Relaxed crystal structures

TlYbZnCl7 (Cm), relaxed in r2SCAN:
{"group": "Cm", "cell": {"a": 8.697, "b": 9.863, "c": 7.23, "beta": 104.09}, "sites": [["Tl", "2a", 0, 0, 0], ["Yb", "2a", 0.2111, 0, 0.5351], ["Zn", "2a", 0.5052, 0, 0.8669], ["Cl", "2a", 0.5177, 0, 0.5536], ["Cl", "2a", 0.7194, 0, 0.1004], ["Cl", "2a", 0.938, 0, 0.6286], ["Cl", "4b", 0.1192, 0.1818, 0.2681], ["Cl", "4b", 0.3162, 0.1719, 0.837]]}

TlYbZnCl7 (P-1), relaxed in r2SCAN:
{"group": "P-1", "cell": {"a": 6.448, "b": 11.082, "c": 16.958, "alpha": 63.57, "beta": 89.15, "gamma": 90.14}, "sites": [["Tl", "2i", 0.1657, 0.2251, 0.9984], ["Tl", "2i", 0.2496, 0.2501, 0.5005], ["Yb", "2i", 0.2461, 0.4545, 0.6939], ["Yb", "2i", 0.257, 0.0478, 0.3066], ["Zn", "2i", 0.2407, 0.6819, 0.8489], ["Zn", "2i", 0.2644, 0.8174, 0.1523], ["Cl", "2i", 0.0768, 0.349, 0.599], ["Cl", "2i", 0.0798, 0.6873, 0.5982], ["Cl", "2i", 0.0832, 0.6178, 0.2013], ["Cl", "2i", 0.0866, 0.0136, 0.5989], ["Cl", "2i", 0.0927, 0.2783, 0.2019], ["Cl", "2i", 0.0983, 0.956, 0.2008], ["Cl", "2i", 0.2182, 0.5914, 0.9945], ["Cl", "2i", 0.2491, 0.9163, 0.0066], ["Cl", "2i", 0.3997, 0.5396, 0.8032], ["Cl", "2i", 0.4029, 0.2197, 0.8003], ["Cl", "2i", 0.4118, 0.4869, 0.4007], ["Cl", "2i", 0.4185, 0.8817, 0.7992], ["Cl", "2i", 0.421, 0.813, 0.4011], ["Cl", "2i", 0.4254, 0.1527, 0.4016]]}

TlYbZnCl7 (P-1), relaxed in r2SCAN:
{"group": "P-1", "cell": {"a": 6.794, "b": 9.895, "c": 18.9, "alpha": 83.31, "beta": 84.67, "gamma": 69.75}, "sites": [["Tl", "2i", 0.6838, 0.2113, 0.9657], ["Tl", "2i", 0.0781, 0.3174, 0.0847], ["Cl", "2i", 0.7306, 0.1679, 0.0949], ["Cl", "2i", 0.648, 1.0118, 0.9104], ["Cl", "2i", 0.3589, 0.4234, 0.9485], ["Cl", "2i", 0.989, 0.2839, 0.926], ["Yb", "2i", 0.7048, 0.1381, 0.3326], ["Yb", "2i", 0.3122, 0.9227, 0.3324], ["Zn", "2i", 0.1973, 0.5221, 0.3762], ["Zn", "2i", 0.8222, 0.5417, 0.2922], ["Cl", "2i", 0.6159, 0.9245, 0.4067], ["Cl", "2i", 0.3974, 0.1395, 0.2587], ["Cl", "2i", 0.0225, 0.108, 0.4077], ["Cl", "2i", 0.9943, 0.9536, 0.2572], ["Cl", "2i", 0.453, 0.3203, 0.418], ["Cl", "2i", 0.5687, 0.7405, 0.2475], ["Cl", "2i", 0.866, 0.5166, 0.4118], ["Cl", "2i", 0.1548, 0.5439, 0.2563], ["Cl", "2i", 0.2557, 0.7099, 0.4174], ["Cl", "2i", 0.7669, 0.3535, 0.2483]]}

TlYbZnCl7 (P-1), relaxed in r2SCAN:
{"group": "P-1", "cell": {"a": 6.644, "b": 6.654, "c": 30.89, "alpha": 90.64, "beta": 90.21, "gamma": 119.8}, "sites": [["Tl", "2i", 0.3041, 0.1105, 0.0395], ["Cl", "2i", 0.494, 0.6406, 0.0478], ["Cl", "2i", 0.8276, 0.283, 0.0458], ["Zn", "2i", 0.5158, 0.6586, 0.12], ["Zn", "2i", 0.8498, 0.3137, 0.1177], ["Cl", "2i", 0.5322, 0.3367, 0.1426], ["Cl", "2i", 0.8256, -0.0141, 0.1473], ["Cl", "2i", 0.1762, 0.6284, 0.1452], ["Cl", "2i", 0.5138, -0.0171, 0.2531], ["Cl", "2i", 0.1616, 0.3357, 0.2532], ["Cl", "2i", 0.8069, 0.6287, 0.2529], ["Yb", "2i", 0.4968, 0.6538, 0.3009], ["Tl", "2i", 0.8301, 0.3192, 0.3008], ["Cl", "2i", 0.812, -0.0097, 0.3487], ["Cl", "2i", 0.1651, 0.6362, 0.3486], ["Cl", "2i", 0.5209, 0.3447, 0.3487], ["Cl", "2i", 0.1438, -0.0042, 0.453], ["Cl", "2i", 0.4964, 0.6441, 0.4533], ["Cl", "2i", 0.8491, 0.3486, 0.4533], ["Yb", "2i", 0.8336, 0.6676, 0.5]]}

TlYbZnCl7 (P-1), relaxed in r2SCAN:
{"group": "P-1", "cell": {"a": 28.368, "b": 6.66, "c": 6.124, "alpha": 88.12, "beta": 89.24, "gamma": 85.21}, "sites": [["Yb", "2i", 0.0357, 0.7374, -0.0021], ["Yb", "2i", 0.1738, 0.6877, -0.0126], ["Tl", "2i", 0.2459, 0.1617, -0.0151], ["Tl", "2i", 0.4863, 0.2794, 0.2232], ["Zn", "2i", 0.3732, 0.7879, 0.1004], ["Zn", "2i", 0.3729, 0.455, 0.6247], ["Cl", "2i", 0.0297, 0.0576, 0.2317], ["Cl", "2i", 0.0294, 0.4215, 0.7648], ["Cl", "2i", 0.105, 0.5644, 0.2293], ["Cl", "2i", 0.1046, 0.8617, 0.7571], ["Cl", "2i", 0.18, 1.0016, 0.2259], ["Cl", "2i", 0.1787, 0.3663, 0.7543], ["Cl", "2i", 0.24, 0.4808, 0.2173], ["Cl", "2i", 0.2392, 0.8494, 0.7477], ["Cl", "2i", 0.3106, 0.98, 0.2374], ["Cl", "2i", 0.3061, 0.3002, 0.6997], ["Cl", "2i", 0.3718, 0.4616, 0.2424], ["Cl", "2i", 0.3704, 0.7816, 0.7285], ["Cl", "2i", 0.4442, 0.8742, 0.1999], ["Cl", "2i", 0.4419, 0.2982, 0.7227]]}

TlYbZnCl7 (P-1), relaxed in r2SCAN:
{"group": "P-1", "cell": {"a": 6.751, "b": 9.772, "c": 38.161, "alpha": 88.88, "beta": 90.55, "gamma": 70.01}, "sites": [["Tl", "2i", 0.5792, 0.3571, 0.0613], ["Tl", "2i", 0.2779, 0.9668, 0.1017], ["Tl", "2i", 0.9982, 0.5325, 0.1403], ["Tl", "2i", 0.8763, 0.7807, 0.0224], ["Cl", "2i", 0.7853, 0.3073, 0.1158], ["Cl", "2i", 0.0904, 0.0146, 0.0433], ["Cl", "2i", 0.5188, 0.1601, 0.0291], ["Cl", "2i", 0.3604, 0.1726, 0.1234], ["Cl", "2i", 0.2385, 0.551, 0.0735], ["Cl", "2i", 0.6216, 0.7655, 0.0912], ["Cl", "2i", 0.7852, 0.4615, 0.0215], ["Cl", "2i", 0.0641, 0.8625, 0.1363], ["Yb", "2i", 0.5448, 0.3362, 0.2525], ["Yb", "2i", 0.1481, 0.1203, 0.2527], ["Zn", "2i", 0.0333, 0.7256, 0.2769], ["Zn", "2i", 0.6418, 0.7332, 0.234], ["Cl", "2i", 0.472, 0.1303, 0.2888], ["Cl", "2i", 0.2209, 0.3281, 0.2153], ["Cl", "2i", 0.8776, 0.3207, 0.2892], ["Cl", "2i", 0.816, 0.1415, 0.2148], ["Cl", "2i", 0.3073, 0.5287, 0.2952], ["Cl", "2i", 0.3874, 0.9287, 0.2103], ["Cl", "2i", 0.7072, 0.7237, 0.2926], ["Cl", "2i", -0.0292, 0.7322, 0.2173], ["Cl", "2i", 0.1076, 0.9208, 0.2957], ["Cl", "2i", 0.5823, 0.5404, 0.2092], ["Yb", "2i", 0.172, 0.1193, 0.4175], ["Yb", "2i", 0.7802, 0.9033, 0.4176], ["Zn", "2i", 0.6711, 0.5057, 0.4384], ["Zn", "2i", 0.2829, 0.51, 0.3957], ["Cl", "2i", 0.1004, 0.9141, 0.4547], ["Cl", "2i", 0.852, 0.1082, 0.3803], ["Cl", "2i", 0.5066, 0.0981, 0.4549], ["Cl", "2i", 0.4468, 0.9248, 0.3799], ["Cl", "2i", 0.9334, 0.3082, 0.4601], ["Cl", "2i", 0.0177, 0.7097, 0.3751], ["Cl", "2i", 0.3446, 0.5043, 0.4549], ["Cl", "2i", 0.6078, 0.5132, 0.3793], ["Cl", "2i", 0.7401, 0.7001, 0.4593], ["Cl", "2i", 0.2074, 0.3192, 0.374]]}

YbZnCl5 (C2/m), relaxed in r2SCAN:
{"group": "C2/m", "cell": {"a": 6.728, "b": 18.696, "c": 6.253, "beta": 92.21}, "sites": [["Yb", "4g", 0, 0.1955, 0], ["Zn", "4i", 0.3101, 0, 0.1276], ["Cl", "4i", 0.3581, 0, 0.7673], ["Cl", "8j", 0.1522, 0.0973, 0.2539], ["Cl", "8j", 0.1834, 0.2954, 0.2249]]}

TlYbZnCl7 (P-1), relaxed in r2SCAN:
{"group": "P-1", "cell": {"a": 7.585, "b": 10.06, "c": 15.772, "alpha": 97.63, "beta": 92.28, "gamma": 98.47}, "sites": [["Tl", "2i", 0.1733, 0.1601, 0.4965], ["Tl", "2i", 0.2538, 0.6377, 0.436], ["Yb", "2i", 0.0344, 0.636, 0.1024], ["Yb", "2i", 0.3718, 0.973, 0.1039], ["Zn", "2i", 0.2411, 0.4418, 0.7373], ["Zn", "2i", 0.4378, 0.2441, 0.263], ["Cl", "2i", 0.0318, 0.7445, 0.5924], ["Cl", "2i", 0.0168, 0.5493, 0.7954], ["Cl", "2i", 0.0899, 0.8376, 0.0143], ["Cl", "2i", 0.1017, 0.9152, 0.4053], ["Cl", "2i", 0.1792, 0.1213, 0.199], ["Cl", "2i", 0.1855, 0.2486, 0.7989], ["Cl", "2i", 0.1978, 0.4254, 0.5946], ["Cl", "2i", 0.226, 0.493, 0.0039], ["Cl", "2i", 0.3128, 0.7729, 0.1948], ["Cl", "2i", 0.3662, 0.8914, 0.7926], ["Cl", "2i", 0.4078, 0.121, 0.5935], ["Cl", "2i", 0.4177, 0.1493, 0.9961], ["Cl", "2i", 0.4808, 0.451, 0.2161], ["Cl", "2i", 0.4508, 0.2827, 0.4068]]}

YbZnCl5 (P-1), relaxed in r2SCAN:
{"group": "P-1", "cell": {"a": 6.754, "b": 7.649, "c": 9.364, "alpha": 83.99, "beta": 73.42, "gamma": 72.43}, "sites": [["Yb", "2i", 0.1892, 0.0721, 0.0925], ["Zn", "2i", 0.0336, 0.3565, 0.3876], ["Cl", "2i", 0.8964, 0.8984, 0.1657], ["Cl", "2i", 0.4979, 0.2274, 0.9852], ["Cl", "2i", -0.092, 0.3862, 0.1827], ["Cl", "2i", 0.2408, 0.0597, 0.3611], ["Cl", "2i", 0.7732, 0.4453, 0.6035]]}
